Relaxed structures: amorphous Sb41S36Se23

A learned potential made each cell by melting and quenching, and DFT then relaxed it at 0 K.

A cell of the glass, with its volume free (S35Sb40Se22), relaxed in r2SCAN+rVV10:
97
Lattice="14.2194 0 0 0 14.2194 0 0 0 14.2194" pbc="T T T"
S 1.724 10.795 0.517
S 6.172 2.01 0.561
Sb 6.048 9.904 0.643
Se 2.19 6.849 0.679
Se 10.323 4.109 0.776
Sb 10.113 6.647 0.845
Se 11.371 9.947 0.809
S 5.762 7.419 0.914
S 3.762 13.905 1.086
Sb 0.195 3.459 1.224
Sb 7.509 4.278 1.541
Se 13.381 13.083 1.564
Sb 4.079 2.104 1.909
S 9.967 13.763 1.916
Se 12.334 6.891 2.212
S 7.649 9.788 2.561
Se 0.844 1.469 2.914
S 8.647 6.23 2.949
Sb 1.652 11.491 2.896
Sb 11.909 0.581 3.03
Sb 12.323 4.381 3.013
S 5.356 4.672 2.96
Sb 7.9 0.138 3.182
Sb 6.556 7.665 3.235
Sb 12.073 10.618 3.269
Se 3.691 9.956 3.356
Se 8.446 2.687 3.52
S 0.105 9.699 3.566
S 0.5 4.997 3.944
S 4.895 1.32 4.131
Sb 10.949 8.308 4.643
Sb 6.102 3.308 4.89
Sb 0.851 2.904 5.16
S 6.303 12.345 5.155
Se 11.866 13.361 5.221
S 12.907 7.188 5.645
Sb 8.653 11.061 5.639
S 12.627 2.838 5.682
Sb 4.221 10.713 5.831
S 3.542 4.611 5.938
Sb 2.471 6.95 5.911
Se 2.976 13.022 6.048
S 7.407 8.969 6.168
Se 9.432 6.018 6.626
S 1.864 9.696 6.662
Se 10.992 9.999 6.683
Se 8.211 1.175 6.803
Sb 0.616 12.326 7.022
Sb 12.246 0.866 7.151
Sb 6.485 13.465 7.347
S 4.378 7.564 7.406
S 0.44 0.557 7.545
Sb 13.394 8.458 7.657
S 4.874 1.942 7.882
S 0.977 6.641 7.896
S 8.308 11.862 7.996
Sb 11.411 5.106 8.088
Sb 8.801 8.099 8.05
Sb 4.309 4.331 8.288
Se 1.878 3.665 8.845
Sb 2.91 8.973 8.798
Sb 7.124 2.371 8.937
S 4.743 10.771 8.903
Se 12.128 12.327 8.919
S 7.013 6.796 9.281
S 1.261 11.777 9.406
Se 11.981 7.197 9.536
Sb 3.489 12.759 9.634
Sb 9.671 13.684 9.598
Se 9.842 4.117 9.951
Se 13.358 3.181 10.259
S 7.281 0.362 10.364
Sb 13.386 13.716 10.667
Sb 2.321 2.257 10.972
Sb 0.34 5.424 10.989
Sb 8.608 6.216 11.029
S 4.724 2.86 11.19
S 9.567 11.804 11.225
S 4.24 6.617 11.356
S 11.238 0.51 11.628
Sb 7.184 11.614 11.715
S 1.119 8.462 11.855
Se 3.477 11.954 12.137
Sb 11.791 2.918 12.347
Se 7.358 4.423 12.372
S 13.551 11.854 12.376
S 1.821 4.033 12.573
Sb 4.708 4.713 12.832
Se 7.582 9.323 12.846
Sb 3.309 8.24 12.99
Se 12.915 5.778 13.053
Sb 5.269 0.064 13.361
Sb 1.374 12.943 13.622
S 7.116 12.749 13.948
S 13.297 1.771 13.955
Sb 14.191 7.916 14.017
Sb 11.514 12.369 14.065

A cell of the glass, with its volume free (S35Sb40Se23), relaxed in r2SCAN+rVV10:
98
Lattice="14.1523 0 0 0 14.1523 0 0 0 14.1523" pbc="T T T"
Sb 6.155 7.732 0.007
Sb 0.497 0.872 0.08
Sb 6.594 3.104 0.096
Se 2.081 12.79 0.399
Sb 12.63 5.679 0.483
Se 9.062 6.368 0.519
Se 9.163 2.65 0.564
Sb 4.337 0.215 0.779
Sb 9.53 0.081 0.877
S 5.876 12.449 0.895
S 2.133 2.432 1.204
S 0.88 5.858 1.185
Se 12.389 8.519 1.316
Sb 0.843 8.261 1.789
Se 10.32 11.361 2.139
Se 11.461 0.815 2.672
S 6.344 3.48 2.721
S 3.791 7.731 2.8
Sb 0.409 2.918 2.898
Se 11.774 5.066 2.869
Sb 10.193 7.148 2.888
Sb 13.762 13.127 3.1
S 8.031 0.264 3.283
Sb 6.544 6.453 3.44
Se 4.683 0.294 3.542
Sb 8.604 2.696 3.514
Se 1.782 11.293 3.457
Sb 12.222 10.213 3.634
Sb 4.708 9.864 3.914
S 0.326 7.857 4.231
S 0.638 0.845 4.307
Se 7.072 8.962 4.3
S 8.702 5.683 4.394
Sb 10.173 13.512 4.452
S 1.854 3.755 4.692
Sb 4.928 2.711 4.87
Sb 3.142 6.648 4.97
S 12.662 12.416 5.175
Se 10.747 9.052 5.309
S 5.413 5.817 5.539
Sb 1.017 9.889 5.475
Sb 3.083 13.59 5.467
S 7.251 2.742 5.855
S 10.24 1.371 6.017
Se 5.196 12.017 6.136
Se 3.489 9.025 6.195
Sb 0.334 4.926 6.357
S 4.049 1.235 6.823
Sb 8.088 0.536 6.905
S 11.177 5.892 7.048
Sb 8.976 6.958 7.037
Sb 13.08 0.558 7.57
Sb 7.868 10.396 7.625
S 2.297 5.378 7.739
S 10.006 12.434 7.659
Se 13.488 3.17 7.997
Sb 11.935 10.155 8.042
S 6.186 8.555 8.172
Sb 10.329 4.082 8.514
S 5.279 3.645 8.626
S 8.168 5.307 8.624
Se 13.768 8.323 8.616
Se 1.118 13.594 8.611
Sb 4.751 12.679 8.662
Sb 2.908 3.179 8.937
Se 9.707 8.966 8.987
S 8.533 1.482 9.13
S 3.31 10.793 9.348
S 6.985 11.886 9.433
S 11.929 0.76 9.728
Sb 10.369 12.96 10.033
S 3.606 7.405 10.23
Sb 5.208 9.295 10.301
S 12.153 11.197 10.327
Sb 6.488 1.311 10.505
Sb 5.474 5.014 10.807
Se 10.865 4.986 10.946
Sb 0.244 13.28 11.046
Sb 13.193 7.792 11.087
S 0.385 5.727 11.239
Sb 13.097 3.703 11.264
Se 3.302 3.77 11.486
S 7.269 3.346 11.65
Se 7.398 7.638 11.8
S 4.337 13.414 11.811
S 1.272 1.237 11.963
Sb 2.544 11.644 11.988
S 7.678 0.003 12.319
S 0.776 9.083 12.303
Sb 2.702 7.322 12.572
Sb 6.316 12.132 12.636
Sb 9.773 8.024 12.744
S 9.321 10.452 13.112
Se 11.501 13.706 13.187
S 4.188 9.144 13.462
Se 12.752 3.164 13.843
Se 4.841 5.556 13.82
Sb 11.552 11.219 13.897

A cell of the glass, with its volume free (S37Sb42Se23), relaxed in r2SCAN+rVV10:
102
Lattice="14.3517 0 0 0 14.3517 0 0 0 14.3517" pbc="T T T"
Sb 8.055 1.788 0.019
Sb 1.273 6.233 0.023
S 11.105 10.061 0.002
S 5.869 3.668 0.339
S 9.373 3.851 0.288
Sb 5.437 8.906 0.38
S 13.331 3.984 0.484
Sb 7.439 12.736 0.847
Sb 7.516 5.4 0.861
S 3.388 10.056 0.918
S 3.474 6.222 1.298
S 10.806 6.624 1.56
Se 1.043 0.637 1.704
S 0.045 7.332 1.848
Sb 3.741 3.784 1.948
Sb 13.38 13.363 2.006
Sb 3.772 12.974 2.091
Se 9.613 12.136 2.233
S 7.846 1.281 2.431
Sb 12.9 5.384 2.366
Sb 10.16 0.358 2.519
Se 0.043 11.026 2.459
S 5.987 11.98 2.639
Sb 2.738 8.565 3.093
Sb 10.896 8.606 3.145
S 4.186 0.839 3.238
Se 8.294 8.729 3.216
Se 1.501 3.86 3.832
S 5.11 8.429 3.829
S 5.128 4.239 3.929
Sb 1.367 1.257 4.298
Se 10.294 4.559 4.412
Sb 8.153 10.966 4.609
Se 13.078 1.737 4.687
Se 2.639 10.645 4.875
Sb 0.029 10.658 5.068
S 13.192 7.099 5.168
S 2.343 6.993 5.342
Se 10.733 11.08 5.346
Sb 5.48 0.978 5.391
Sb 10.75 6.894 5.513
S 9.201 1.124 5.681
Sb 3.381 4.385 5.733
Sb 8.449 3.467 5.902
Se 5.428 12.765 5.878
S 0.333 12.982 5.851
Sb 4.323 8.297 6.147
Sb 12.536 14.167 6.279
Se 5.912 6.15 6.635
Se 3.465 1.794 6.771
S 7.288 9.814 6.758
Sb 14.332 7.016 7.364
Se 0.43 4.412 7.469
Sb 10.441 9.846 7.657
S 12.852 9.907 7.949
Sb 2.939 12.086 7.85
Sb 6.865 11.924 8.001
S 9.626 3.505 8.101
Sb 9.461 1.058 8.214
Se 13.627 1.089 8.333
Se 6.816 1.113 8.533
S 12.154 6.566 8.521
Sb 12.589 4.155 8.864
S 1.547 10.293 8.923
S 10.194 12.027 8.887
S 4.818 11.085 9.132
Sb 5.868 6.665 9.174
S 8.277 6.295 9.4
Se 5.041 4.272 9.893
Sb 1.035 12.408 10.016
Sb 13.103 8.819 10.3
S 7.517 10.16 10.443
Sb 12.497 0.035 10.451
Se 10.471 8.663 10.581
Se 4.013 0.32 10.658
Sb 1.235 2.742 10.668
Se 2.287 6.715 10.684
S 10.765 1.736 10.791
Sb 6.399 1.233 11.106
S 13.808 4.437 11.162
Sb 9.746 11.136 11.15
Sb 8.403 4.755 11.307
S 12.949 11.06 11.416
S 10.811 5.297 11.509
Sb 5.902 11.546 11.736
S 7.551 13.457 11.687
S 14.296 1.013 11.922
Sb 4.034 5.327 12.06
Se 2.291 11.864 12.226
S 4.62 8.595 12.42
Sb 2.119 8.506 12.632
Sb 11.926 3.356 12.66
Se 2.555 3.287 12.843
S 13.227 7.552 12.815
Se 7.475 6.611 12.902
Sb 2.738 14.312 12.966
Sb 10.897 7.777 13.448
Sb 13.476 10.424 13.765
S 7.247 10.593 13.878
S 13.295 12.932 13.983
Se 10.423 0.565 14.299
S 4.771 13.812 14.298

A cell of the glass, with its volume free (S35Sb40Se23), relaxed in r2SCAN+rVV10:
98
Lattice="14.0509 0 0 0 14.0509 0 0 0 14.0509" pbc="T T T"
Se 11.708 0.39 0.092
Sb 7.674 3.807 0.333
Se 2.138 6.995 0.315
S 1.378 10.591 0.373
S 0.947 1.771 0.607
S 9.25 11.842 0.558
Sb 3.706 11.306 0.983
S 3.841 4.155 1.128
Sb 4.529 7.708 1.123
S 4.25 0.707 1.286
Sb 10.991 9.645 1.327
Sb 1.482 4.781 1.709
S 12.898 8.091 1.769
S 12.512 11.618 1.779
S 9.182 5.764 2.139
Se 12.564 3.579 2.242
S 7.386 8.801 2.211
S 6.441 12.484 2.57
S 9.601 1.978 2.669
Sb 0.464 10.384 2.704
Sb 4.318 2.513 2.935
Se 3.71 9.472 2.897
Sb 11.914 0.899 3.247
S 1.369 12.726 3.232
Se 5.5 5.866 3.469
Sb 8.093 10.879 3.501
S 1.922 2.473 3.559
Sb 10.257 4.173 3.823
Sb 7.85 6.989 3.839
Se 1.78 6.23 3.962
S 10.517 13 4.284
Sb 4.762 12.067 4.382
Sb 7.86 1.452 4.478
Sb 13.791 7.67 5.007
S 8.039 3.793 5.193
Se 10.159 9.036 5.167
S 11.717 2.072 5.491
S 13.26 10.762 5.547
Sb 0.344 13.035 5.473
Sb 1.58 3.73 5.708
Se 6.564 10.623 5.651
Se 4.955 0.27 5.776
Sb 4.532 6.342 5.903
Sb 10.008 0.386 6.245
S 3.982 3.957 6.304
Se 12.27 5.9 6.268
Se 1.614 8.071 6.722
Sb 11.084 10.978 6.719
Se 2.323 11.963 6.815
S 1.569 1.453 6.949
S 6.731 6.443 7.112
Sb 10.429 7.474 7.314
Sb 5.23 12.874 7.969
Sb 8.756 4.144 8.147
Sb 0.935 10.151 8.124
S 7.637 13.371 8.062
Sb 13.701 1.955 8.366
Sb 5.819 8.45 8.412
S 11.764 9.233 8.373
Se 6.482 2.938 8.494
S 0.738 4.561 8.469
Se 12.833 13.312 8.455
Se 8.046 9.83 8.815
S 9.94 2.078 8.943
S 3.605 6.404 8.974
Sb 2.902 4.039 9.544
S 4.419 0.439 9.645
Se 3.031 9.96 9.691
Sb 7.843 1.045 9.794
S 11.388 5.697 9.925
Sb 2.235 13.4 10.314
S 8.326 5.206 10.396
Se 0.143 7.567 10.391
Se 0.945 1.633 10.675
S 6.012 7.813 10.804
Se 9.858 12.581 10.839
Sb 13.696 5.047 10.927
Sb 12.094 13.907 10.92
Sb 2.716 7.555 10.993
Sb 8.305 8.742 11.16
Sb 6.079 4.804 11.282
S 2.298 4.867 11.792
S 13.589 12.133 11.791
Sb 10.25 5.944 12.101
S 6.578 12.476 12.38
Se 6.31 2.489 12.553
S 2.82 13.372 12.722
Se 11.216 9.362 12.825
Se 9.949 3.43 13.032
Sb 8.7 13.602 12.977
Se 4.506 9.645 13.192
S 12.74 5.839 13.294
Sb 13.548 8.181 13.33
Sb 3.107 1.811 13.421
S 6.975 5.939 13.373
Sb 7.282 10.414 13.508
Sb 12.758 2.737 13.803
Sb 0.097 13.019 14.045

A cell of the glass, with its volume free (S37Sb42Se23), relaxed in r2SCAN+rVV10:
102
Lattice="14.3977 0 0 0 14.3977 0 0 0 14.3977" pbc="T T T"
S 0.551 4.594 0.241
Se 14.336 9.41 0.183
Sb 1.695 1.426 0.621
Se 3.28 13.665 0.595
S 6.394 0.854 0.727
Sb 6.632 6.721 0.918
Sb 12.644 4.291 1.03
Sb 10.031 10.234 0.983
S 3.354 9.33 1.439
S 3.299 3.076 1.621
Sb 6.594 12.898 1.598
S 9.653 2.54 1.769
S 6.536 4.136 1.776
Sb 11.475 0.877 2.024
S 8.963 13.201 1.956
S 13.224 2.523 2.631
S 13.939 12.332 2.614
Sb 14.183 9.893 2.745
Sb 4.675 7.761 2.853
Se 11.679 9.207 2.862
Sb 3.104 12.786 3.051
Sb 5.614 1.971 3.244
S 13.99 6.179 3.27
S 6.052 9.757 3.303
Se 10.126 5.973 3.393
S 5.408 13.612 3.751
S 1.885 0.294 3.945
Sb 10.487 12.298 4.244
Se 11.225 0.392 4.54
Se 7.928 1.71 4.494
Sb 0.376 4.446 4.846
Sb 12.078 6.798 4.851
Sb 14.345 13.295 4.935
S 6.921 5.914 5.003
S 8.267 12.209 5.339
Sb 9.034 4.712 5.471
S 4.606 2.574 5.72
Sb 5.393 10.312 5.666
S 1.248 11.33 5.665
Sb 8.218 9.782 5.894
Se 4.305 8.021 5.986
S 12.664 4.662 6.088
S 2.007 5.659 6.256
Se 11.865 11.875 6.548
Sb 6.601 1.558 6.717
Sb 1.621 8.055 6.808
Sb 5.619 5.372 7.032
Sb 2.354 1.322 7.065
S 9.903 6.491 7.053
Se 3.938 13.661 7.063
S 10.315 1.269 7.674
S 7.395 3.707 7.754
Sb 2.004 12.148 7.964
S 0.511 14.082 7.984
Sb 10.185 13.196 8.059
S 8.457 10.147 8.309
Se 13.751 7.805 8.485
Se 6.596 7.337 8.584
Sb 10.757 9.338 8.555
S 2.819 8.387 8.973
S 0.216 3.742 9.127
Sb 12.792 5.352 9.076
Sb 8.797 5.826 9.24
Se 3.394 2.002 9.382
Sb 2.8 4.589 9.421
Sb 11.759 0.621 9.541
S 10.543 3.653 10.236
S 10.293 7.557 10.286
S 5.236 4.399 10.518
Se 5.576 10.703 10.548
Se 10.739 10.994 10.599
Sb 7.493 12.608 10.625
Sb 8.088 1.891 10.685
Sb 1.053 8.285 10.702
Se 0.001 10.857 10.847
Se 2.925 13.136 11.03
S 6.202 0.252 11.054
Sb 1.221 0.687 11.145
Sb 5.45 6.716 11.078
Se 9.916 0.154 11.393
S 2.187 5.467 11.671
Se 12.932 5.98 11.781
S 7.72 6.325 12.011
Sb 8.41 8.742 12.057
Sb 0.249 3.986 12.223
Sb 12.29 9.747 12.296
S 2.998 9.137 12.354
Sb 10.622 4.498 12.472
S 2.579 2.03 12.802
S 8.059 3.027 12.926
Sb 1.469 11.874 12.881
Se 14.148 13.868 13.027
Sb 5.317 10.92 13.101
Se 7.786 12.034 13.162
Se 12.104 2.556 13.42
Se 10.204 8.078 13.86
S 4.672 6.062 13.959
S 6.666 9.01 13.995
Se 11.652 11.678 13.975
Sb 5.04 3.554 14.296
Sb 2.136 7.886 14.3
Sb 8.777 1.076 14.385

A cell of the glass, with its volume free (S35Sb40Se23), relaxed in r2SCAN+rVV10:
98
Lattice="14.2009 0 0 0 14.2009 0 0 0 14.2009" pbc="T T T"
Se 9.034 13.122 0.004
S 10.154 2.199 0.255
Sb 13.411 8.482 0.431
Se 13.733 2.458 0.768
Se 3.735 7.015 1.077
Se 7.327 7.833 1.058
Sb 4.087 0.813 1.432
S 2.096 10.44 1.381
Sb 5.114 9.218 1.493
Sb 9.007 9.745 1.597
S 11.395 7.73 1.805
Sb 6.004 4.175 1.87
Sb 13.739 4.956 1.924
S 0.725 13.841 2.02
S 7.263 11.408 2.307
S 8.366 4.37 2.446
S 1.932 4.386 2.511
S 6.093 1.79 2.551
S 0.302 7.543 2.928
S 11.513 0.368 3.107
Se 12.868 10.907 3.132
Sb 1.907 12.077 3.237
Se 4.306 13.141 3.204
Sb 2.798 6.54 3.414
Sb 13.797 0.934 3.808
Sb 12.393 8.464 3.947
S 9.359 9.23 3.996
Se 5 4.863 4.256
Sb 10.035 2.038 4.407
Sb 8.525 5.917 4.38
S 10.976 5.47 4.519
Sb 3.462 2.689 4.585
Sb 7.356 10.621 4.618
Se 5.603 8.682 4.698
S 8.64 0.12 5.06
Sb 11.66 12.098 5.106
S 1.632 10.008 5.746
S 13.647 13.461 5.678
S 1.969 4.045 6.019
Se 8.281 4.097 6.333
Se 5.126 2.027 6.51
Se 11.631 2.261 6.472
Sb 4.005 9.96 6.614
S 2.489 13.818 6.653
Sb 10.775 4.711 6.892
Sb 0.929 7.944 6.947
Se 6.2 12.792 6.942
S 9.315 7.651 7.071
Se 12.123 10.336 7.06
Sb 7.936 0.499 7.379
Se 3.47 7.509 7.4
Sb 9.534 10.164 7.505
Sb 6.986 7.126 7.761
Sb 0.764 2.816 7.868
Sb 4.364 4.011 8.037
Sb 1.057 12.254 7.962
S 14.061 5.111 8.234
S 6.461 9.505 8.315
Sb 4.298 13.885 8.331
Se 9.84 13.313 8.436
Se 3.276 11.512 9.221
S 2.746 2.709 9.316
Se 0.46 8.882 9.339
S 6.08 3.24 9.648
Se 0.515 14.124 9.743
S 7.401 6.62 10.071
Se 9.814 9.821 10.054
S 10.892 5.837 10.471
Sb 2.754 8.367 10.539
Sb 9.452 3.73 10.692
Sb 0.009 5.669 10.677
Sb 7.248 9.631 10.68
S 6.745 12.082 10.662
Sb 12.699 12.84 10.696
S 2.486 5.931 10.791
Sb 9.013 12.961 11.002
S 0.015 3.237 11.152
S 7.898 1.013 11.288
Sb 5.698 4.943 11.358
S 11.552 0.615 11.671
Sb 4.231 0.949 11.957
Sb 10.011 7.068 12.382
S 12.19 8.474 12.35
Se 7.911 4.486 12.643
S 1.531 9.081 12.572
Sb 11.491 3.575 12.78
S 1.966 0.707 12.945
Se 13.682 12.037 12.944
S 4.642 3.047 13.086
Sb 1.435 3.128 13.244
Se 5.029 9.918 13.164
Sb 2.72 11.129 13.276
Sb 11.564 10.651 13.484
Sb 7.741 1.177 13.749
S 5.293 13.776 13.813
Se 0.231 5.978 13.897
Sb 11.443 0.095 14.136
S 10.671 5.492 14.113
